Relaxed point defects in MgN2Al2 (P63/mmc)

Each is one defect in a periodic cell, named by the atoms that it adds and removes. Nearby atoms may have rearranged, and its site needn't be the most stable one. Unless it was free, the lattice is the bulk crystal's, which may come from another functional.

One N vacancy (Al48Mg24N47), relaxed in r2SCAN:
119
Lattice="-9.0108 -5.2024 0 9.0108 -5.2024 0 0 0 14.3216" pbc="T T T"
N -2.985 -8.67 1.388
N 2.985 -8.67 1.388
N -7.519 -6.054 1.388
N -4.503 -6.071 1.39
N -1.493 -6.086 1.388
N 1.493 -6.086 1.388
N 4.503 -6.071 1.39
N 7.519 -6.054 1.388
N -3.004 -3.468 1.387
N 0 -3.466 1.39
N 3.004 -3.468 1.387
Al -6.002 -6.937 2.278
Al -3 -6.939 2.279
Al 0 -6.893 2.33
Al 3 -6.939 2.279
Al 6.002 -6.937 2.278
Al -7.472 -4.357 2.33
Al 7.472 -4.357 2.33
Al -4.503 -4.34 2.278
Al -1.499 -4.331 2.278
Al 1.499 -4.331 2.278
Al 4.503 -4.34 2.278
Al 0 -1.73 2.279
Al -3.006 -6.935 4.887
Al 0 -6.933 4.91
Al 3.006 -6.935 4.887
Al -7.506 -4.337 4.91
Al -4.505 -4.334 4.884
Al -1.503 -4.336 4.884
Al 1.503 -4.336 4.884
Al 4.505 -4.334 4.884
Al 7.506 -4.337 4.91
Al -3.003 -1.735 4.884
Al 0 -1.737 4.887
Al 3.003 -1.735 4.884
N -3.003 -8.669 5.767
N 0 -8.671 5.759
N 3.003 -8.669 5.767
N -4.506 -6.069 5.762
N -1.503 -6.07 5.767
N 1.503 -6.07 5.767
N 4.506 -6.069 5.762
N -3.004 -3.468 5.765
N 0 -3.469 5.762
N 3.004 -3.468 5.765
N -1.5 -0.868 5.767
N 1.5 -0.868 5.767
Mg -1.506 -7.801 7.17
Mg 1.506 -7.801 7.17
Mg -6.003 -5.205 7.165
Mg -3.004 -5.201 7.162
Mg 0 -5.197 7.165
Mg 3.004 -5.201 7.162
Mg 6.003 -5.205 7.165
Mg -4.504 -2.601 7.162
Mg -1.503 -2.603 7.162
Mg 1.503 -2.603 7.162
Mg 4.504 -2.601 7.162
Mg 0 -0.005 7.17
N -3.003 -6.937 8.555
N 0 -6.937 8.555
N 3.003 -6.937 8.555
N -7.509 -4.335 8.555
N -4.505 -4.336 8.554
N -1.501 -4.335 8.554
N 1.501 -4.335 8.554
N 4.505 -4.336 8.554
N 7.509 -4.335 8.555
N -3.004 -1.734 8.554
N 0 -1.734 8.555
N 3.004 -1.734 8.554
Al 0 -8.671 9.439
Al -4.505 -6.07 9.436
Al -1.501 -6.068 9.434
Al 1.501 -6.068 9.434
Al 4.505 -6.07 9.436
Al -6.007 -3.47 9.434
Al -3.004 -3.468 9.434
Al 0 -3.467 9.436
Al 3.004 -3.468 9.434
Al 6.007 -3.47 9.434
Al -1.503 -0.867 9.434
Al 1.503 -0.867 9.434
Al 0 -8.671 12.047
Al -4.509 -6.067 12.039
Al -1.503 -6.064 12.035
Al 1.503 -6.064 12.035
Al 4.509 -6.067 12.039
Al -6.002 -3.47 12.035
Al -3.004 -3.468 12.039
Al 0 -3.472 12.039
Al 3.004 -3.468 12.039
Al 6.002 -3.47 12.035
Al -1.506 -0.871 12.035
Al 1.506 -0.871 12.035
N -1.498 -9.535 12.936
N 1.498 -9.535 12.936
N -3.007 -6.935 12.921
N 0 -6.941 12.936
N 3.007 -6.935 12.921
N -4.507 -4.334 12.926
N -1.502 -4.337 12.926
N 1.502 -4.337 12.926
N 4.507 -4.334 12.926
N -3.002 -1.734 12.926
N 0 -1.738 12.921
N 3.002 -1.734 12.926
Mg -1.554 -7.774 14.281
Mg 1.554 -7.774 14.281
Mg -6.013 -5.199 14.317
Mg -3.012 -5.196 14.312
Mg 0 -5.209 14.317
Mg 3.012 -5.196 14.312
Mg 6.013 -5.199 14.317
Mg -4.496 -2.597 14.312
Mg -1.503 -2.612 14.312
Mg 1.503 -2.612 14.312
Mg 4.496 -2.597 14.312
Mg 0 -0.06 14.281
